Relaxed crystal structures

Mn3Al4Si2 (C2), relaxed in r2SCAN:
{"group": "C2", "cell": {"a": 4.604, "b": 7.889, "c": 13.029, "beta": 99.93}, "sites": [["Mn", "2a", 0, 0, 0], ["Mn", "2b", 0, 0.2445, 0.5], ["Mn", "4c", 0.1674, 0.747, 0.8336], ["Mn", "4c", 0.1726, 0.4952, 0.3394], ["Al", "2a", 0, 0.3313, 0], ["Al", "2a", 0, 0.6661, 0], ["Al", "4c", 0.1655, 0.4146, 0.83], ["Al", "4c", 0.1647, 0.1646, 0.3322], ["Al", "4c", 0.1645, 0.8226, 0.3365], ["Si", "2b", 0, 0.5731, 0.5], ["Si", "2b", 0, 0.9214, 0.5], ["Si", "4c", 0.1712, 0.07, 0.8315]]}

Cr5Al2Si (I4/mcm), relaxed in r2SCAN:
{"group": "I4/mcm", "cell": {"a": 9.774, "c": 4.691}, "sites": [["Cr", "4b", 0, 0.5, 0.25], ["Cr", "16k", 0.0717, 0.2234, 0], ["Si", "4a", 0, 0, 0.25], ["Al", "8h", 0.1717, 0.6717, 0]]}

Li7VAl7Si8 (F-43m), relaxed in r2SCAN:
{"group": "F-43m", "cell": {"a": 11.788}, "sites": [["V", "4a", 0, 0, 0], ["Al", "4b", 0.5, 0.5, 0.5], ["Al", "24g", 0.0022, 0.25, 0.25], ["Li", "24f", 0.2508, 0, 0], ["Li", "4d", 0.75, 0.75, 0.75], ["Si", "16e", 0.1246, 0.1246, 0.1246], ["Si", "16e", 0.6253, 0.6253, 0.6253]]}

Li8TiAl7Si8 (F-43m), relaxed in r2SCAN:
{"group": "F-43m", "cell": {"a": 11.873}, "sites": [["Ti", "4a", 0, 0, 0], ["Al", "4b", 0.5, 0.5, 0.5], ["Al", "24g", 0.0001, 0.25, 0.25], ["Li", "24f", 0.2522, 0, 0], ["Li", "4c", 0.25, 0.25, 0.25], ["Li", "4d", 0.75, 0.75, 0.75], ["Si", "16e", 0.1248, 0.1248, 0.1248], ["Si", "16e", 0.6251, 0.6251, 0.6251]]}

Fe2AlSi (P21), relaxed in r2SCAN:
{"group": "P2_1", "cell": {"a": 4.575, "b": 4.567, "c": 4.547, "beta": 92.59}, "sites": [["Fe", "2a", 0.1222, 0.14, 0.8758], ["Fe", "2a", 0.3425, 0.8613, 0.4002], ["Si", "2a", 0.8341, 0.8411, 0.6004], ["Al", "2a", 0.645, 0.1429, 0.0956]]}

CaMn4Al6Si2 (Immm), relaxed in r2SCAN:
{"group": "Immm", "cell": {"a": 8.634, "b": 8.959, "c": 5.05}, "sites": [["Ca", "2a", 0, 0, 0], ["Mn", "8k", 0.25, 0.25, 0.25], ["Al", "4e", 0.3432, 0, 0], ["Al", "4g", 0, 0.343, 0], ["Al", "4f", 0.2802, 0.5, 0], ["Si", "4h", 0, 0.226, 0.5]]}

MgFe4Al2Si (P4/mmm), relaxed in r2SCAN:
{"group": "P4/mmm", "cell": {"a": 3.72, "c": 7.449}, "sites": [["Mg", "1a", 0, 0, 0], ["Si", "1c", 0.5, 0.5, 0], ["Al", "1b", 0, 0, 0.5], ["Al", "1d", 0.5, 0.5, 0.5], ["Fe", "4i", 0, 0.5, 0.2515]]}

CaFe4Al6Si2 (Immm), relaxed in r2SCAN:
{"group": "Immm", "cell": {"a": 8.475, "b": 8.755, "c": 4.919}, "sites": [["Ca", "2a", 0, 0, 0], ["Fe", "8k", 0.25, 0.25, 0.25], ["Al", "4e", 0.3445, 0, 0], ["Al", "4g", 0, 0.3423, 0], ["Al", "4f", 0.2826, 0.5, 0], ["Si", "4h", 0, 0.2224, 0.5]]}

Fe4Al2GeSi (P1), relaxed in r2SCAN:
{"group": "P1", "cell": {"a": 4.627, "b": 4.629, "c": 4.593, "alpha": 90.31, "beta": 92.49, "gamma": 90.64}, "sites": [["Fe", "1a", 0.1222, 0.14, 0.8758], ["Fe", "1a", 0.8778, 0.6626, 0.1186], ["Fe", "1a", 0.3472, 0.8721, 0.3991], ["Fe", "1a", 0.663, 0.3737, 0.6057], ["Si", "1a", 0.8297, 0.8531, 0.5973], ["Ge", "1a", 0.1673, 0.3531, 0.3963], ["Al", "1a", 0.6458, 0.1572, 0.0931], ["Al", "1a", 0.3579, 0.6546, 0.9026]]}

Fe3PtAl3Si (R3), relaxed in r2SCAN:
{"group": "R3", "cell": {"a": 6.716, "c": 7.951}, "sites": [["Pt", "3a", 0, 0, 0.14], ["Si", "3a", 0, 0, 0.8404], ["Fe", "9b", 0.0753, 0.6407, 0.2991], ["Al", "9b", 0.2594, 0.0327, 0.3945]]}
